Relaxed structures from a DFT study of atomic O adsorbed on Al-terminated RuAl(100)

They can include metastable forms and reference structures, such as a clean host or a free molecule. Learned potentials proposed many of the starting structures, and made any amorphous part.

A slab (Al48ORu36), relaxed in rev-vdW-DF2 with the first 48 atoms held:
85
Lattice="10.7907 0 0 -4.1503 9.9606 0 0 0 22.5" pbc="T T F"
Al 0 0 6
Al 4.15 0.83 6
Al 8.3 1.66 6
Al 1.66 2.49 6
Al 5.81 3.32 6
Al -0.83 4.15 6
Al 3.32 4.98 6
Al 7.471 5.81 6
Al 0.83 6.64 6
Al 4.98 7.471 6
Al -1.66 8.3 6
Al 2.49 9.131 6
Ru 2.075 0.415 7.496
Ru 6.225 1.245 7.496
Ru -0.415 2.075 7.496
Ru 3.735 2.905 7.496
Ru 7.886 3.735 7.496
Ru 1.245 4.565 7.496
Ru 5.395 5.395 7.496
Ru -1.245 6.225 7.496
Ru 2.905 7.056 7.496
Ru 7.055 7.886 7.496
Ru 0.415 8.716 7.496
Ru 4.565 9.546 7.496
Al 0 0 8.993
Al 4.15 0.83 8.993
Al 8.3 1.66 8.993
Al 1.66 2.49 8.993
Al 5.81 3.32 8.993
Al -0.83 4.15 8.993
Al 3.32 4.98 8.993
Al 7.471 5.81 8.993
Al 0.83 6.64 8.993
Al 4.98 7.471 8.993
Al -1.66 8.3 8.993
Al 2.49 9.131 8.993
Ru 2.075 0.415 10.489
Ru 6.225 1.245 10.489
Ru -0.415 2.075 10.489
Ru 3.735 2.905 10.489
Ru 7.886 3.735 10.489
Ru 1.245 4.565 10.489
Ru 5.395 5.395 10.489
Ru -1.245 6.225 10.489
Ru 2.905 7.056 10.489
Ru 7.055 7.886 10.489
Ru 0.415 8.716 10.489
Ru 4.565 9.546 10.489
Al 0.001 -0.001 11.965
Al 4.149 0.831 11.989
Al 8.297 1.663 11.965
Al 1.673 2.458 11.961
Al 5.793 3.332 11.984
Al -0.868 4.152 11.961
Al 3.362 4.954 11.974
Al 7.469 5.811 11.989
Al 0.787 6.67 11.974
Al 5.015 7.47 11.961
Al -1.645 8.29 11.984
Al 2.474 9.164 11.961
Ru 1.241 4.561 13.371
Ru 2.907 7.061 13.372
Ru 2.08 0.404 13.523
Ru 6.216 1.258 13.524
Ru -0.419 2.074 13.537
Ru 7.869 3.739 13.523
Ru 7.067 7.885 13.524
Ru 4.565 9.551 13.535
Ru 3.71 2.943 13.607
Ru 5.352 5.403 13.608
Ru -1.204 6.22 13.608
Ru 0.435 8.681 13.608
Al 4.147 0.832 14.798
Al 8.282 1.672 14.792
Al 1.639 2.502 14.777
Al 5.809 3.321 14.827
Al -0.815 4.139 14.777
Al 7.468 5.812 14.798
Al 4.959 7.486 14.777
Al -1.664 8.303 14.827
Al 2.507 9.12 14.777
Al -4.137 9.952 14.793
Al 3.208 5.056 14.966
Al 0.94 6.568 14.966
O 2.065 5.798 16.116

A slab (Al48ORu36), relaxed in rev-vdW-DF2 with the first 48 atoms held:
85
Lattice="10.7907 0 0 -4.1503 9.9606 0 0 0 22.5" pbc="T T F"
Al 0 0 6
Al 4.15 0.83 6
Al 8.3 1.66 6
Al 1.66 2.49 6
Al 5.81 3.32 6
Al -0.83 4.15 6
Al 3.32 4.98 6
Al 7.471 5.81 6
Al 0.83 6.64 6
Al 4.98 7.471 6
Al -1.66 8.3 6
Al 2.49 9.131 6
Ru 2.075 0.415 7.496
Ru 6.225 1.245 7.496
Ru -0.415 2.075 7.496
Ru 3.735 2.905 7.496
Ru 7.886 3.735 7.496
Ru 1.245 4.565 7.496
Ru 5.395 5.395 7.496
Ru -1.245 6.225 7.496
Ru 2.905 7.056 7.496
Ru 7.055 7.886 7.496
Ru 0.415 8.716 7.496
Ru 4.565 9.546 7.496
Al 0 0 8.993
Al 4.15 0.83 8.993
Al 8.3 1.66 8.993
Al 1.66 2.49 8.993
Al 5.81 3.32 8.993
Al -0.83 4.15 8.993
Al 3.32 4.98 8.993
Al 7.471 5.81 8.993
Al 0.83 6.64 8.993
Al 4.98 7.471 8.993
Al -1.66 8.3 8.993
Al 2.49 9.131 8.993
Ru 2.075 0.415 10.489
Ru 6.225 1.245 10.489
Ru -0.415 2.075 10.489
Ru 3.735 2.905 10.489
Ru 7.886 3.735 10.489
Ru 1.245 4.565 10.489
Ru 5.395 5.395 10.489
Ru -1.245 6.225 10.489
Ru 2.905 7.056 10.489
Ru 7.055 7.886 10.489
Ru 0.415 8.716 10.489
Ru 4.565 9.546 10.489
Al 4.136 0.863 11.961
Al 8.303 1.658 11.965
Al 1.66 2.491 11.99
Al 5.808 3.322 11.965
Al -0.815 4.117 11.961
Al 3.304 4.99 11.984
Al 7.434 5.812 11.961
Al 0.872 6.611 11.973
Al 4.981 7.471 11.99
Al -1.703 8.328 11.974
Al 2.527 9.13 11.961
Al -4.134 9.95 11.983
Ru -1.248 6.22 13.372
Ru 0.419 8.72 13.371
Ru 6.227 1.248 13.537
Ru -0.408 2.063 13.523
Ru 3.728 2.918 13.524
Ru 7.883 3.732 13.534
Ru 5.382 5.397 13.524
Ru 4.579 9.544 13.523
Ru 2.098 0.378 13.605
Ru 1.223 4.601 13.609
Ru 2.863 7.062 13.605
Ru 7.097 7.879 13.608
Al -0.001 0.002 14.826
Al 4.168 0.819 14.777
Al 8.316 1.651 14.792
Al 1.66 2.49 14.798
Al 5.795 3.33 14.792
Al -0.85 4.163 14.776
Al 3.321 4.98 14.826
Al 7.489 5.797 14.777
Al 4.979 7.47 14.798
Al 2.473 9.142 14.777
Al 0.719 6.715 14.967
Al -1.548 8.226 14.967
O -0.408 7.48 16.117
